Relaxed structures from a DFT study of interstitial H in amorphous In-Ga-Zn oxide (In:Ga:Zn = 1:1:2)

They can include metastable forms and reference structures, such as a clean host or a free molecule. Learned potentials proposed many of the starting structures, and made any amorphous part.

A periodic cell (Ga18In18O90Zn36), relaxed in r2SCAN:
162
Lattice="12.8108 0 0 0 12.8108 0 0 0 12.8108" pbc="T T T"
O 10.655 0.207 0.106
Ga 1.532 0.138 0.233
Zn 0.28 4.121 0.197
O 11.973 5.764 0.249
O 6.827 5.198 0.289
Ga 3.264 3.213 0.444
O 2.072 4.623 0.532
Zn 7.32 7.106 0.567
O 3.876 9.109 0.611
O 8.772 10.334 0.621
O 2.451 1.624 0.701
Ga 9.115 12.146 0.678
Zn 1.927 8.69 0.751
In 4.397 11.31 0.794
O 5.087 0.507 0.866
Ga 6.819 0.888 0.938
O 12.041 2.654 1.016
O 4.415 5.955 1.307
Ga 11.516 9.894 1.443
O 7.165 2.634 1.588
Ga 10.471 3.509 1.563
Ga 2.649 5.829 1.836
O 0.595 12.557 1.75
O 10.899 8.216 1.95
O 4.301 3.148 2.027
In 5.883 4.474 2.008
In 11.6 0.708 2.099
Zn 11.625 6.363 2.069
O 1.699 7.359 2.082
Zn 5.018 8.595 2.131
O 0.504 9.666 2.091
Zn 7.583 9.989 2.148
O 7.994 12.755 2.06
Zn 3.694 1.087 2.218
O 7.008 8.012 2.195
O 5.745 10.524 2.35
O 10.787 11.418 2.279
O 9.951 2.029 2.502
O 3.383 11.927 2.527
O 10.327 4.989 2.593
In 1.518 11.253 3.106
In 8.117 1.711 3.378
O 2.355 4.901 3.375
O 7.044 5.283 3.487
Ga 0.573 8.248 3.462
Zn 9.858 8.398 3.512
Zn 5.085 11.725 3.698
Zn 3.473 3.477 3.803
O 12.675 6.455 3.819
O 4.749 7.801 3.851
O 8.623 9.857 3.908
Zn 9.887 11.407 3.942
Zn 9.046 5.031 4.005
O 12.108 0.923 4.145
O 3.114 1.592 4.052
O 6.25 0.689 4.32
In 6.776 7.264 4.252
O 1.967 9.155 4.371
O 9.293 6.911 4.614
O 11.881 8.758 4.619
O 9.043 0.274 4.722
Ga 1.16 5.342 4.709
In 1.188 1.401 4.894
O 8.336 3.328 4.89
O 0.516 3.564 4.911
Ga 3.364 8.047 4.986
O 1.393 12.063 4.964
O 4.811 3.537 5.234
Zn 6.621 4.208 5.185
Zn 10.707 0.989 5.345
O 4.33 11.249 5.317
Zn 4.645 1.473 5.361
O 2.71 6.394 5.552
In 11.268 6.78 5.608
Ga 7.418 0.116 5.679
O 10.275 10.804 5.769
O 7.009 8.651 5.864
Ga 8.506 9.923 5.873
O 6.104 5.917 6.034
In 2.463 10.728 6.146
Zn 4.236 5.185 6.204
Ga 11.698 9.739 6.204
Zn 5.505 10.132 6.309
O 0.285 5.817 6.424
O 7.279 11.265 6.364
In 12.092 3.809 6.532
O 10.406 5.051 6.549
O 3.696 8.984 6.549
O 1.664 1.84 6.834
Zn 8.78 2.821 6.796
O 10.7 2.126 6.876
O 7.521 1.369 6.982
O 0.365 10.41 7.033
O 4.558 0.692 7.07
Zn 6.856 7.245 7.244
O 11.134 8.197 7.176
Zn 1.827 6.548 7.387
O 8.883 9.653 7.724
Zn 2.832 0.735 7.874
O 3.161 4.945 7.856
Zn 2.126 3.323 7.995
Zn 9.498 5.367 8.216
O 2.47 11.616 8.229
O 5.41 10.403 8.3
In 6.052 0.981 8.419
O 12.806 3.381 8.442
O 8.364 3.807 8.453
O 8.504 6.995 8.49
Ga 9.87 8.341 8.516
Zn 4.102 8.729 8.504
Zn 11.478 1.558 8.553
Ga 0.624 11.387 8.56
O 5.556 7.415 8.68
O 2.386 7.753 8.711
In 7.427 10.646 8.753
O 5.438 2.877 9.004
O 12.646 0.159 9.068
Zn 4.415 5.831 9.088
O 2.549 2.017 9.449
Zn 4.131 11.406 9.392
O 7.427 12.575 9.5
Ga 6.871 3.777 9.605
In 12.503 4.745 9.949
O 4.801 0.27 10.142
O 10.404 5.034 10.063
Zn 0.904 1.584 10.242
O 6.199 5.371 10.205
O 0.253 6.643 10.189
In 7.143 7.311 10.213
O 10.591 8.405 10.191
O 0.336 10.478 10.155
O 10.449 1.636 10.259
Zn 9.499 3.3 10.296
O 7.669 9.316 10.328
Zn 4.207 2.221 10.435
Ga 1.998 7.208 10.424
O 3.742 9.64 10.37
Zn 8.971 0.356 10.579
O 9.824 11.4 10.624
O 3.409 6.126 10.762
O 7.727 2.841 10.939
Zn 12.383 8.594 10.881
Zn 2.039 10.283 11.129
O 0.074 3.197 11.24
In 11.738 11.747 11.248
Zn 6.282 12.314 11.189
In 9.353 9.505 11.579
O 0.282 0.47 11.73
O 1.417 8.467 11.71
Ga 4.878 9.153 11.765
O 4.447 3.458 11.902
O 5.842 7.604 11.918
Zn 11.505 1.88 12.022
In 4.933 5.576 12.041
In 10.215 5.897 12.025
O 8.699 7.274 11.991
O 5.727 10.738 12.093
O 7.798 0.244 12.27
O 11.524 9.905 12.407
O 2.539 11.528 12.491
Zn 7.793 3.554 12.7
O 9.713 3.917 12.694

A periodic cell (Ga18HIn18O90Zn36, charge -1), relaxed in r2SCAN:
163
Lattice="12.8108 0 0 0 12.8108 0 0 0 12.8108" pbc="T T T"
O 9.664 3.748 0.027
Ga 1.477 0.199 0.119
O 10.525 0.275 0.16
O 6.803 5.18 0.275
O 11.902 5.786 0.312
Zn 0.169 4.116 0.393
Ga 3.199 3.197 0.536
Zn 7.283 7.096 0.585
O 3.817 9.121 0.569
O 8.726 10.341 0.622
O 1.984 4.58 0.729
In 4.334 11.337 0.75
Ga 9.003 12.154 0.651
O 5.018 0.536 0.775
O 2.385 1.613 0.799
Zn 1.895 8.563 0.751
Ga 6.74 0.894 1.034
O 11.916 2.606 1.189
O 4.396 5.914 1.365
Ga 11.489 9.868 1.43
O 7.149 2.63 1.615
O 0.554 12.406 1.586
Ga 10.329 3.394 1.771
In 11.575 0.581 2.021
In 5.893 4.422 2.013
Ga 2.671 5.752 2.002
O 10.809 8.226 1.98
O 4.254 3.155 2.124
Zn 11.482 6.382 2.108
Zn 5.017 8.626 2.066
O 0.475 9.559 2.052
O 7.946 12.73 2.097
O 1.762 7.315 2.184
O 7.007 8.035 2.191
Zn 7.626 10.003 2.207
Zn 3.73 1.079 2.293
O 5.754 10.524 2.282
O 10.776 11.345 2.322
O 3.382 11.896 2.529
O 10.19 4.997 2.598
O 9.836 2.026 2.905
In 1.494 11.201 3.017
O 6.968 5.337 3.498
Ga 0.606 8.204 3.489
In 7.848 1.506 3.635
O 2.402 4.853 3.591
Zn 5.181 11.743 3.61
Zn 9.938 8.444 3.651
O 12.606 6.394 3.811
O 4.777 7.965 3.845
O 5.851 0.843 3.852
O 8.654 9.889 3.94
O 12.013 0.667 4.032
Zn 3.573 3.4 3.993
Zn 8.944 5.066 4.025
O 2.983 1.587 4.118
Zn 9.993 11.493 4.052
In 6.789 7.37 4.245
O 1.962 9.291 4.301
Ga 0.892 5.06 4.571
O 0.056 3.411 4.676
O 9.335 6.905 4.707
O 11.934 8.674 4.664
In 1.003 1.35 4.781
Zn 10.608 1.673 4.795
O 9.098 0.28 4.88
O 8.243 3.37 4.928
O 1.381 12.061 4.863
Ga 3.394 8.298 4.962
Zn 6.584 4.293 5.226
Zn 4.51 0.904 5.281
O 4.408 11.689 5.395
O 4.752 3.798 5.474
O 2.806 6.704 5.571
In 11.314 6.647 5.694
O 6.936 8.813 5.85
O 10.293 10.687 5.821
Ga 8.498 9.936 5.9
Zn 4.368 5.715 6.019
O 6.289 6.107 6.013
Ga 11.747 9.667 6.236
In 2.459 10.937 6.161
Zn 5.569 10.429 6.333
O 0.478 5.534 6.376
O 3.775 9.308 6.493
O 7.434 11.368 6.535
Ga 8.56 0.029 6.648
O 10.568 2.168 6.684
In 12.328 3.521 6.749
O 0.988 1.847 6.768
Zn 8.714 2.915 6.801
O 10.63 4.998 6.765
O 7.386 1.425 6.966
O 0.41 10.388 7.024
O 4.182 1.341 7.128
O 11.201 8.132 7.222
Zn 1.95 6.408 7.32
Zn 6.958 7.428 7.278
Zn 4.166 3.289 7.4
O 3.554 5.066 7.749
O 8.822 9.547 7.761
H 9.654 12.718 7.787
Zn 2.321 1.123 7.912
O 2.369 11.858 8.184
Zn 9.544 5.366 8.267
O 5.36 10.672 8.311
In 5.905 0.915 8.351
Zn 11.096 1.296 8.386
Zn 4.107 8.864 8.441
O 8.293 3.866 8.453
O 8.523 6.977 8.539
Ga 9.903 8.307 8.531
Ga 0.558 11.403 8.543
O 2.497 7.671 8.64
O 5.638 7.638 8.705
O 12.288 3.112 8.787
In 7.406 10.628 8.82
O 5.374 2.896 8.985
O 12.346 0.011 9.072
Zn 4.455 6.076 9.105
Zn 3.952 11.519 9.42
O 7.327 12.595 9.497
O 2.368 2.026 9.593
Ga 6.806 3.828 9.603
In 12.378 4.75 10.018
O 4.732 0.355 10.108
Zn 0.583 1.859 10.144
O 0.249 6.624 10.075
O 0.333 10.463 10.138
Zn 9.438 3.253 10.18
O 10.273 5.034 10.19
O 6.15 5.428 10.195
O 10.588 8.44 10.204
O 10.305 1.573 10.272
In 7.179 7.319 10.268
O 3.684 9.673 10.314
Ga 1.973 7.208 10.352
O 7.646 9.33 10.402
Zn 4.021 2.236 10.482
Zn 8.842 0.353 10.606
O 9.734 11.414 10.686
O 3.414 6.207 10.79
O 7.652 2.874 10.91
Zn 12.357 8.616 10.908
In 11.691 11.821 11.115
Zn 1.989 10.273 11.163
Zn 6.172 12.398 11.204
O 12.701 3.314 11.445
In 9.363 9.505 11.614
O 0.163 0.573 11.682
O 1.387 8.432 11.693
Ga 4.832 9.163 11.716
O 5.805 7.619 11.939
O 4.344 3.473 11.953
O 8.681 7.242 12.029
O 5.643 10.767 12.033
Zn 11.324 1.962 12.079
In 4.89 5.578 12.072
In 10.088 5.744 12.185
O 7.693 0.274 12.307
O 11.5 9.942 12.391
O 2.552 11.637 12.356
Zn 7.735 3.47 12.703

A periodic cell (Ga18HIn18O90Zn36, charge -1), relaxed in HSE06:
163
Lattice="12.8108 0 0 0 12.8108 0 0 0 12.8108" pbc="T T T"
O 9.644 3.76 0.037
Ga 1.474 0.192 0.122
O 10.521 0.282 0.187
O 6.78 5.184 0.28
O 11.872 5.782 0.314
Zn 0.146 4.119 0.391
Ga 3.194 3.206 0.539
Zn 7.268 7.101 0.573
O 3.813 9.133 0.564
O 8.733 10.352 0.612
Ga 8.997 12.165 0.64
In 4.329 11.346 0.74
O 5.024 0.526 0.789
O 2.398 1.609 0.77
O 1.962 4.563 0.751
Zn 1.895 8.561 0.752
Ga 6.74 0.896 1.039
O 11.898 2.602 1.191
O 4.375 5.886 1.353
Ga 11.496 9.87 1.434
O 7.131 2.633 1.61
O 0.566 12.425 1.602
Ga 10.315 3.387 1.77
In 11.579 0.577 2.026
In 5.882 4.421 2.005
Ga 2.656 5.745 2.004
O 10.827 8.235 1.997
O 4.248 3.159 2.123
Zn 11.464 6.377 2.117
Zn 5.015 8.669 2.07
O 0.484 9.568 2.055
O 7.951 12.742 2.091
O 1.75 7.309 2.177
O 6.992 8.034 2.192
Zn 7.633 9.995 2.201
Zn 3.702 1.079 2.28
O 5.762 10.541 2.268
O 10.803 11.342 2.337
O 3.377 11.89 2.515
O 10.18 4.986 2.595
O 9.824 2.032 2.913
In 1.496 11.203 3.015
O 6.951 5.345 3.485
Ga 0.603 8.206 3.486
In 7.857 1.504 3.635
O 2.399 4.865 3.602
Zn 5.186 11.769 3.59
Zn 9.962 8.436 3.679
O 12.61 6.396 3.815
O 4.75 7.99 3.837
O 5.874 0.85 3.867
O 8.663 9.88 3.932
O 12.027 0.695 4.021
Zn 3.56 3.398 3.988
Zn 8.94 5.078 4.024
O 2.976 1.584 4.118
Zn 9.985 11.483 4.052
In 6.729 7.369 4.229
O 1.955 9.291 4.292
Ga 0.882 5.06 4.569
O 0.067 3.411 4.696
O 9.399 6.883 4.725
O 11.949 8.664 4.681
In 1.006 1.346 4.792
Zn 10.611 1.667 4.799
O 9.098 0.281 4.88
O 8.232 3.374 4.934
O 1.385 12.059 4.854
Ga 3.378 8.309 4.968
Zn 6.577 4.303 5.21
Zn 4.507 0.897 5.281
O 4.4 11.684 5.377
O 4.75 3.795 5.466
O 2.822 6.716 5.582
In 11.334 6.644 5.719
O 6.939 8.799 5.822
O 10.286 10.664 5.818
Ga 8.488 9.927 5.887
Zn 4.366 5.704 6.023
O 6.284 6.117 5.992
Ga 11.746 9.661 6.24
In 2.454 10.946 6.154
Zn 5.56 10.44 6.329
O 0.485 5.536 6.372
O 3.753 9.324 6.492
O 7.43 11.359 6.517
Ga 8.559 0.014 6.641
O 10.579 2.169 6.691
O 0.995 1.844 6.766
Zn 8.721 2.906 6.804
In 12.335 3.524 6.753
O 10.667 5.008 6.803
O 7.402 1.412 6.988
O 0.405 10.397 7.017
O 4.205 1.336 7.136
O 11.198 8.138 7.232
Zn 1.966 6.395 7.319
Zn 6.964 7.426 7.267
Zn 4.196 3.289 7.394
O 3.57 5.061 7.753
O 8.799 9.539 7.752
H 9.657 12.676 7.778
Zn 2.335 1.124 7.912
O 2.368 11.854 8.171
Zn 9.544 5.368 8.28
O 5.368 10.656 8.304
In 5.925 0.932 8.363
Zn 11.121 1.306 8.395
Zn 4.106 8.859 8.439
O 8.289 3.874 8.451
O 8.525 6.982 8.546
Ga 9.893 8.318 8.531
Ga 0.561 11.398 8.537
O 2.51 7.647 8.657
O 5.646 7.637 8.698
O 12.313 3.121 8.784
In 7.397 10.617 8.81
O 5.39 2.901 8.986
Zn 4.444 6.087 9.117
O 12.344 12.803 9.073
Zn 3.965 11.524 9.4
O 7.333 12.575 9.488
O 2.377 2.006 9.601
Ga 6.808 3.849 9.602
In 12.365 4.741 10.023
O 4.754 0.355 10.095
O 0.254 6.597 10.082
O 0.341 10.462 10.132
Zn 0.597 1.874 10.163
Zn 9.424 3.253 10.185
O 10.276 5.027 10.204
O 6.154 5.442 10.199
O 10.584 8.464 10.199
O 10.301 1.58 10.269
In 7.173 7.332 10.264
O 3.689 9.685 10.309
Ga 1.967 7.189 10.36
O 7.667 9.331 10.393
Zn 4.03 2.237 10.48
Zn 8.852 0.34 10.595
O 9.758 11.421 10.71
O 3.411 6.2 10.807
O 7.641 2.896 10.909
Zn 12.355 8.619 10.909
In 11.713 11.808 11.099
Zn 1.995 10.262 11.16
Zn 6.184 12.393 11.202
O 12.691 3.311 11.444
In 9.37 9.518 11.61
O 0.159 0.558 11.686
O 1.389 8.422 11.689
Ga 4.822 9.17 11.716
O 5.797 7.628 11.925
O 4.329 3.484 11.954
O 8.678 7.231 12.026
O 5.628 10.772 12.029
Zn 11.328 1.942 12.085
In 4.888 5.579 12.072
In 10.072 5.735 12.187
O 7.691 0.283 12.306
O 11.506 9.944 12.395
O 2.541 11.629 12.363
Zn 7.722 3.478 12.705

A periodic cell (Ga18In18O90Zn36), relaxed in r2SCAN:
162
Lattice="12.8108 0 0 0 12.8108 0 0 0 12.8108" pbc="T T T"
Ga 1.452 0.211 0.094
O 10.605 0.216 0.095
Zn 0.239 4.217 0.345
O 6.811 5.181 0.268
O 11.937 5.85 0.316
Ga 3.242 3.22 0.536
Zn 7.304 7.091 0.558
O 3.84 9.097 0.577
O 8.736 10.339 0.623
Ga 9.038 12.156 0.582
O 2.409 1.632 0.712
O 2.057 4.626 0.694
Zn 1.903 8.582 0.765
In 4.333 11.296 0.781
O 5.014 0.492 0.902
Ga 6.745 0.87 0.968
O 12.022 2.655 1.06
O 4.439 5.967 1.35
Ga 11.472 9.857 1.399
O 7.124 2.619 1.585
Ga 10.448 3.491 1.612
O 0.556 12.546 1.623
In 11.531 0.651 2.041
In 5.889 4.452 2.005
Ga 2.711 5.796 1.985
O 10.821 8.207 1.956
O 0.471 9.583 2.04
O 7.963 12.738 2.036
O 4.286 3.131 2.121
Zn 11.542 6.38 2.145
Zn 5.002 8.514 2.065
Zn 3.601 1.041 2.235
O 1.783 7.345 2.202
O 6.997 7.99 2.184
Zn 7.595 9.964 2.158
O 5.725 10.46 2.32
O 10.822 11.359 2.298
O 9.902 2.006 2.499
O 10.298 4.969 2.641
O 3.354 11.862 2.558
In 1.426 11.23 2.996
In 8.089 1.688 3.373
O 7.017 5.268 3.504
Ga 0.584 8.224 3.487
O 2.506 4.887 3.554
Zn 9.934 8.39 3.627
Zn 5.058 11.563 3.674
O 12.694 6.406 3.876
O 4.758 7.864 3.862
O 8.627 9.833 3.912
Zn 9.891 11.398 3.934
Zn 3.579 3.385 3.975
Zn 9.014 4.999 4.047
O 11.99 0.776 4.076
O 3.033 1.542 4.1
In 6.812 7.299 4.239
O 6.189 0.615 4.289
O 1.945 9.262 4.342
O 11.878 8.703 4.602
O 9.003 0.253 4.727
Ga 1.141 5.24 4.731
O 9.341 6.858 4.688
In 1.036 1.351 4.814
O 0.459 3.486 4.831
O 8.278 3.293 4.912
Ga 3.349 8.196 4.946
O 1.357 12.048 4.855
Zn 6.598 4.213 5.226
Zn 4.419 0.82 5.309
Zn 10.706 0.935 5.387
O 4.336 11.619 5.437
O 4.752 3.72 5.486
Ga 7.383 0.124 5.65
O 2.693 6.593 5.557
In 11.327 6.616 5.682
O 6.976 8.729 5.837
O 10.277 10.763 5.768
Ga 8.497 9.942 5.877
Zn 4.336 5.635 6.008
O 6.25 6.033 5.995
In 2.379 10.827 6.141
Ga 11.691 9.674 6.179
Zn 5.5 10.26 6.333
O 7.27 11.29 6.378
O 0.416 5.612 6.497
O 3.75 9.198 6.483
In 12.311 3.5 6.694
O 10.592 4.903 6.656
O 0.765 1.579 6.842
Zn 8.723 2.727 6.815
O 7.26 1.392 6.944
O 10.566 2.017 6.909
O 0.389 10.295 6.997
O 4.121 1.297 7.154
Zn 6.934 7.353 7.249
O 11.125 8.139 7.155
Zn 4.138 3.247 7.439
Zn 1.918 6.424 7.41
O 3.53 5.042 7.745
O 8.833 9.633 7.734
Zn 2.25 1.034 7.902
Zn 9.502 5.33 8.159
O 2.318 11.784 8.184
O 5.35 10.66 8.303
In 5.855 0.884 8.394
O 8.301 3.81 8.408
O 8.52 6.972 8.479
Ga 9.867 8.328 8.496
Zn 4.119 8.847 8.473
Ga 0.508 11.294 8.536
Zn 11.389 1.408 8.585
O 12.44 3.18 8.749
O 5.63 7.601 8.682
O 2.511 7.688 8.678
In 7.407 10.665 8.793
O 5.39 2.874 8.997
O 12.086 12.528 9.02
Zn 4.461 6.036 9.097
Zn 3.916 11.495 9.401
O 2.49 2.052 9.513
O 7.347 12.619 9.477
Ga 6.842 3.804 9.582
In 12.38 4.849 9.916
O 10.287 5.099 10.106
O 0.25 6.712 10.085
O 4.726 0.3 10.151
Zn 9.478 3.32 10.243
O 6.177 5.406 10.171
In 7.179 7.316 10.229
O 10.566 8.45 10.167
O 0.358 10.408 10.165
O 10.365 1.642 10.328
Zn 0.847 2.129 10.318
O 3.704 9.674 10.34
Ga 2 7.228 10.396
O 7.624 9.333 10.353
Zn 4.099 2.218 10.509
Zn 8.868 0.421 10.579
O 9.669 11.442 10.728
O 3.41 6.156 10.777
O 7.688 2.867 10.907
Zn 12.358 8.62 10.885
In 11.668 11.814 11.084
Zn 2.002 10.268 11.189
Zn 6.216 12.313 11.169
O 12.754 3.452 11.393
O 0.232 0.611 11.567
In 9.337 9.512 11.586
O 1.412 8.429 11.727
Ga 4.857 9.156 11.729
O 5.822 7.606 11.912
Zn 11.442 1.939 12.044
O 4.403 3.462 11.961
In 4.915 5.578 12.049
O 8.68 7.284 11.993
In 10.171 5.876 12.098
O 5.677 10.748 12.087
O 7.694 0.279 12.263
O 11.486 9.926 12.362
O 2.521 11.606 12.433
Zn 7.776 3.516 12.692
O 9.684 3.907 12.748

A periodic cell (Ga18HIn18O90Zn36, charge +1), relaxed in r2SCAN:
163
Lattice="12.8108 0 0 0 12.8108 0 0 0 12.8108" pbc="T T T"
O 10.528 0.143 0.074
Zn 0.295 4.267 0.306
O 6.794 5.181 0.26
O 11.965 5.854 0.346
Ga 3.271 3.23 0.523
Zn 7.338 7.073 0.521
O 2.462 1.623 0.619
O 3.881 9.064 0.568
Ga 8.906 12.189 0.569
O 2.102 4.647 0.73
O 8.806 10.359 0.684
Zn 1.923 8.595 0.781
O 12.012 2.695 0.963
In 4.301 11.192 0.951
Ga 6.654 0.88 1.132
O 4.957 0.372 1.224
O 4.472 6.057 1.397
Ga 11.458 9.768 1.356
Ga 10.45 3.553 1.514
O 0.515 12.719 1.486
O 7.098 2.637 1.618
In 11.478 0.73 1.939
O 10.747 8.149 1.865
In 5.901 4.489 2.025
Ga 2.748 5.795 2.041
Zn 4.961 8.308 2.045
O 0.472 9.5 2.012
O 4.29 3.19 2.11
Zn 7.581 9.855 2.127
O 7.948 12.732 2.123
Zn 3.425 0.998 2.247
Zn 11.559 6.378 2.173
O 6.98 7.925 2.157
O 1.877 7.37 2.251
O 9.872 2.051 2.364
O 5.726 10.436 2.412
O 11.229 11.268 2.48
O 10.319 4.957 2.627
O 2.959 11.717 2.578
In 0.795 11.343 2.979
In 8.148 1.762 3.391
O 7.067 5.228 3.525
Ga 0.678 8.213 3.536
H 3.371 11.556 3.458
O 2.526 4.887 3.619
Zn 9.982 8.354 3.605
O 8.711 9.817 3.793
Zn 5.863 11.619 3.843
O 12.714 6.415 3.866
O 4.816 7.857 3.913
Zn 9.925 11.391 3.876
O 11.992 0.781 3.973
Zn 3.639 3.379 3.974
O 2.997 1.55 4.061
Zn 9.072 4.97 4.061
In 6.851 7.244 4.237
O 6.287 0.75 4.337
O 1.976 9.209 4.486
O 11.914 8.723 4.574
O 9.102 0.285 4.683
Ga 1.075 5.167 4.682
O 9.453 6.806 4.656
In 1.01 1.383 4.779
O 0.333 3.46 4.765
O 1.23 12.057 4.824
O 8.334 3.283 4.967
Ga 3.455 8.23 5.04
O 4.239 11.625 5.119
Zn 4.409 0.791 5.24
Zn 6.637 4.185 5.261
Zn 10.787 0.95 5.369
O 4.787 3.675 5.492
O 7.084 11.225 5.647
Ga 7.528 0.18 5.665
O 2.821 6.641 5.652
In 11.344 6.623 5.705
O 10.231 10.76 5.738
O 7.199 8.571 5.8
Ga 8.468 9.929 5.785
Zn 4.379 5.59 6.028
O 6.284 5.978 6.028
In 2.297 10.808 6.046
Ga 11.664 9.695 6.145
Zn 5.371 10.579 6.438
O 0.453 5.573 6.453
O 3.837 9.325 6.585
In 12.302 3.496 6.699
O 10.634 4.939 6.743
O 0.783 1.61 6.806
O 10.606 2.005 6.9
Zn 8.767 2.725 6.883
O 0.354 10.307 6.984
O 7.446 1.241 7.092
O 4.143 1.256 7.089
O 11.035 8.194 7.113
Zn 6.898 7.358 7.253
Zn 1.961 6.347 7.401
Zn 4.137 3.193 7.457
O 8.727 9.829 7.727
Zn 2.277 1.016 7.838
O 3.543 4.995 7.771
O 2.313 11.783 8.129
Zn 9.483 5.405 8.188
O 5.636 11.312 8.22
In 5.828 0.761 8.38
O 8.337 3.84 8.432
Ga 9.784 8.467 8.441
O 8.502 7.058 8.489
Zn 3.963 8.691 8.479
Ga 0.499 11.303 8.522
Zn 11.361 1.404 8.606
O 5.576 7.604 8.676
O 2.343 7.671 8.697
O 12.438 3.169 8.754
O 5.438 2.814 8.962
O 11.99 12.477 8.969
Zn 4.506 5.945 9.113
In 7.679 10.912 9.105
Zn 3.939 11.524 9.342
O 2.536 2.15 9.376
Ga 6.864 3.756 9.579
O 7.33 0.024 9.693
In 12.377 4.872 9.873
O 10.306 5.171 10.111
O 10.542 8.611 10.087
O 4.621 0.336 10.208
Zn 0.906 2.19 10.212
O 6.201 5.383 10.158
O 0.18 6.735 10.222
In 7.159 7.336 10.204
O 3.811 9.721 10.241
O 0.384 10.456 10.173
Zn 9.516 3.409 10.323
O 10.401 1.704 10.377
Ga 1.96 7.196 10.443
O 7.551 9.365 10.436
Zn 4.101 2.259 10.465
O 9.515 11.487 10.678
Zn 8.806 0.652 10.751
O 3.414 6.162 10.764
Zn 12.358 8.674 10.825
O 7.731 2.842 10.922
In 11.578 11.827 11.031
Zn 2.063 10.28 11.158
Zn 6.078 12.42 11.263
O 0.065 3.508 11.35
O 0.244 0.621 11.453
In 9.325 9.513 11.615
O 1.458 8.474 11.726
Ga 4.919 9.212 11.712
O 4.419 3.487 11.94
O 5.826 7.617 11.892
Zn 11.571 1.982 11.968
O 8.704 7.324 11.968
In 4.911 5.605 12.057
In 10.229 5.96 12.098
O 5.654 10.812 12.178
O 11.453 9.939 12.324
O 7.566 0.35 12.386
O 2.556 11.577 12.463
Zn 7.753 3.509 12.706
O 9.649 3.998 12.69
Ga 1.484 0.217 12.78

A periodic cell (Ga18HIn18O90Zn36, charge +1), relaxed in HSE06:
163
Lattice="12.8108 0 0 0 12.8108 0 0 0 12.8108" pbc="T T T"
Ga 1.476 0.235 0.029
O 10.616 0.301 0.218
O 6.797 5.181 0.245
Zn 0.25 4.303 0.303
O 11.921 5.895 0.288
Ga 9.007 12.184 0.363
O 2.665 1.535 0.523
Ga 3.288 3.234 0.535
Zn 7.309 7.079 0.529
O 3.863 9.067 0.569
O 8.849 10.36 0.684
O 2.063 4.58 0.775
Zn 1.917 8.569 0.786
In 4.252 11.202 0.907
O 11.997 2.764 1.019
Ga 6.723 0.846 1.1
O 4.447 5.948 1.357
Ga 11.469 9.763 1.372
Ga 10.409 3.58 1.514
O 0.603 0.086 1.629
O 5.102 0.234 1.613
O 7.109 2.615 1.585
O 10.734 8.182 1.904
In 11.506 0.827 2.041
In 5.906 4.459 1.993
Ga 2.742 5.765 2.042
O 0.488 9.483 2.03
O 8.075 12.759 2.024
O 4.298 3.16 2.123
Zn 11.519 6.404 2.129
Zn 5.022 8.497 2.091
Zn 7.638 9.892 2.136
O 1.869 7.335 2.243
O 7.007 7.946 2.169
Zn 3.393 0.987 2.273
O 5.747 10.424 2.336
O 9.94 2.167 2.545
O 10.164 5.067 2.478
O 11.319 11.259 2.501
O 2.933 11.669 2.556
In 0.766 11.347 2.972
In 8.169 1.726 3.381
H 3.339 11.523 3.44
O 7.025 5.235 3.502
Ga 0.678 8.179 3.532
Zn 5.716 11.929 3.456
O 2.498 4.879 3.637
Zn 9.965 8.342 3.643
O 12.679 6.374 3.803
O 8.731 9.856 3.815
O 4.821 7.909 3.903
Zn 9.987 11.39 3.88
Zn 3.633 3.385 3.975
Zn 9.048 4.981 4.016
O 11.981 0.697 4.056
O 2.969 1.562 4.079
In 6.811 7.239 4.222
O 6.356 0.755 4.343
O 1.951 9.183 4.498
Ga 0.969 5.071 4.589
O 11.938 8.646 4.627
O 9.1 0.256 4.695
O 0.223 3.393 4.732
O 9.507 6.773 4.68
In 0.994 1.352 4.798
O 1.27 12.039 4.812
O 8.338 3.292 4.942
O 4.291 11.676 4.944
Ga 3.46 8.257 5.029
Zn 6.645 4.182 5.234
Zn 4.391 0.801 5.254
Zn 10.754 0.941 5.419
O 4.801 3.663 5.482
Ga 7.54 0.15 5.686
In 11.369 6.61 5.719
O 2.924 6.678 5.679
O 10.278 10.726 5.741
O 7.255 8.548 5.763
Ga 8.513 9.919 5.797
Zn 4.42 5.584 6.042
O 6.319 5.976 6.014
In 2.229 10.777 6.059
O 7.203 11.233 6.052
Ga 11.673 9.642 6.175
Zn 5.334 10.669 6.255
O 0.491 5.538 6.371
O 3.813 9.407 6.541
In 12.306 3.488 6.717
O 0.805 1.646 6.806
O 10.699 4.955 6.806
O 10.597 2.018 6.931
Zn 8.749 2.738 6.867
O 0.332 10.31 7.014
O 4.146 1.247 7.102
O 7.393 1.293 7.059
Zn 6.947 7.348 7.232
O 11.077 8.152 7.165
Zn 1.992 6.313 7.347
Zn 4.198 3.196 7.432
O 8.792 9.771 7.731
O 3.578 4.982 7.776
Zn 2.276 1.045 7.863
O 5.439 11.289 8.148
O 2.256 11.804 8.129
Zn 9.489 5.397 8.203
In 5.842 0.76 8.379
O 8.314 3.863 8.41
Zn 3.969 8.738 8.434
O 8.515 7.053 8.521
Ga 9.817 8.438 8.478
Ga 0.462 11.316 8.545
Zn 11.347 1.416 8.638
O 5.603 7.663 8.646
O 2.402 7.628 8.669
O 12.458 3.18 8.768
In 7.356 10.71 8.797
O 5.443 2.802 8.961
O 11.954 12.472 9.028
Zn 4.488 6.006 9.107
Zn 3.856 11.571 9.351
O 2.522 2.067 9.466
Ga 6.848 3.788 9.55
O 7.373 12.623 9.557
In 12.343 4.864 9.905
O 10.288 5.167 10.132
O 6.195 5.412 10.136
O 10.547 8.672 10.121
O 4.689 0.326 10.195
O 0.197 6.716 10.162
In 7.15 7.363 10.202
O 3.78 9.732 10.236
O 0.38 10.463 10.188
Zn 0.888 2.207 10.265
Zn 9.489 3.404 10.338
O 10.361 1.702 10.37
Ga 1.962 7.188 10.406
O 7.571 9.404 10.364
Zn 4.124 2.244 10.479
Zn 8.772 0.612 10.6
O 3.418 6.177 10.774
O 7.69 2.837 10.876
Zn 12.362 8.661 10.868
O 9.574 11.632 11.14
In 11.652 11.827 11.108
Zn 2.046 10.257 11.173
Zn 6.16 12.317 11.172
O 12.806 3.495 11.373
O 0.244 0.62 11.518
In 9.303 9.535 11.607
O 1.46 8.441 11.716
Ga 4.862 9.197 11.712
O 4.424 3.5 11.947
O 5.815 7.633 11.872
Zn 11.507 1.955 12.033
In 4.916 5.603 12.044
O 8.679 7.337 11.959
In 10.151 5.928 12.114
O 5.587 10.809 12.154
O 7.53 0.352 12.317
O 11.51 9.942 12.353
O 2.496 11.561 12.496
Zn 7.719 3.488 12.667
O 9.629 3.944 12.654
